Relaxed crystal structures

CsBiS2 (P21/c), relaxed in r2SCAN+rVV10:
{"group": "P2_1/c", "cell": {"a": 7.753, "b": 9.571, "c": 7.319, "beta": 101.69}, "sites": [["Cs", "4e", 0.1325, 0.0665, 0.2849], ["Bi", "4e", 0.4173, 0.6656, 0.3541], ["S", "4e", 0.1905, 0.7477, 0.5376], ["S", "4e", 0.3227, 0.089, 0.8025]]}

LiGaS2 (Pna21), relaxed in r2SCAN+rVV10:
{"group": "Pna2_1", "cell": {"a": 6.502, "b": 7.831, "c": 6.216}, "sites": [["Li", "4a", 0.0851, 0.6224, 0.002], ["Ga", "4a", 0.074, 0.126, 0.0057], ["S", "4a", 0.067, 0.1172, 0.3728], ["S", "4a", 0.0931, 0.6355, 0.3901]]}

ZnBeS2 (Pna21), relaxed in r2SCAN+rVV10:
{"group": "Pna2_1", "cell": {"a": 6.217, "b": 7.228, "c": 5.934}, "sites": [["Zn", "4a", 0.0875, 0.6239, 0], ["Be", "4a", 0.0771, 0.1256, -0.0015], ["S", "4a", 0.0669, 0.1096, 0.355], ["S", "4a", 0.0988, 0.6404, 0.3905]]}

ZnBeS2 (I-42d), relaxed in r2SCAN+rVV10:
{"group": "I-42d", "cell": {"a": 5.137, "c": 10.092}, "sites": [["Zn", "4a", 0, 0, 0], ["Be", "4b", 0, 0, 0.5], ["S", "8d", 0.284, 0.25, 0.125]]}

NaAlS2 (P63mc), relaxed in r2SCAN+rVV10:
{"group": "P6_3mc", "cell": {"a": 3.8, "c": 13.563}, "sites": [["Na", "2b", "1/3", "2/3", 0.348], ["Al", "2a", 0, 0, 0.0932], ["S", "2b", "1/3", "2/3", 0.0172], ["S", "2a", 0, 0, 0.2462]]}

ZnBeS2 (P3m1), relaxed in r2SCAN+rVV10:
{"group": "P3m1", "cell": {"a": 3.606, "c": 5.979}, "sites": [["Zn", "1b", "1/3", "2/3", 0], ["S", "1b", "1/3", "2/3", 0.3859], ["Be", "1c", "2/3", "1/3", 0.4958], ["S", "1c", "2/3", "1/3", 0.8461]]}

ZnBeS2 (Pmc21), no spin, relaxed in r2SCAN+rVV10:
{"group": "Pmc2_1", "cell": {"a": 3.592, "b": 12.652, "c": 5.913}, "sites": [["Be", "2a", 0, 0.075, -0.0051], ["Be", "2b", 0.5, 0.1531, 0.5], ["Zn", "2b", 0.5, 0.3185, 1.0046], ["Zn", "2a", 0, 0.4081, 0.5083], ["S", "2a", 0, 0.0808, 0.3666], ["S", "2b", 0.5, 0.1475, 0.8647], ["S", "2b", 0.5, 0.3103, 0.3919], ["S", "2a", 0, 0.4178, 0.8929]]}

ZnBeS2 (Pmc21), relaxed in r2SCAN:
{"group": "Pmc2_1", "cell": {"a": 3.605, "b": 12.687, "c": 5.931}, "sites": [["Be", "2a", 0, 0.0748, 0.9949], ["Be", "2b", 0.5, 0.1532, 0.5002], ["Zn", "2b", 0.5, 0.3186, 0.0048], ["Zn", "2a", 0, 0.408, 0.5086], ["S", "2a", 0, 0.0808, 0.367], ["S", "2b", 0.5, 0.1475, 0.8649], ["S", "2b", 0.5, 0.3103, 0.3922], ["S", "2a", 0, 0.4177, 0.8931]]}

ZnBeS2 (P3m1), relaxed in r2SCAN:
{"group": "P3m1", "cell": {"a": 3.625, "c": 11.954}, "sites": [["Zn", "1b", "1/3", "2/3", 0], ["S", "1b", "1/3", "2/3", 0.1931], ["Zn", "1a", 0, 0, 0.269], ["S", "1a", 0, 0, 0.4628], ["Be", "1c", "2/3", "1/3", 0.5185], ["S", "1c", "2/3", "1/3", 0.6951], ["Be", "1a", 0, 0, 0.75], ["S", "1a", 0, 0, 0.9247]]}

ZnBeS2 (R3m), relaxed in r2SCAN+rVV10:
{"group": "R3m", "cell": {"a": 3.617, "c": 17.821}, "sites": [["Zn", "3a", 0, 0, 0], ["S", "3a", 0, 0, 0.1295], ["Be", "3a", 0, 0, 0.4991], ["S", "3a", 0, 0, 0.616]]}
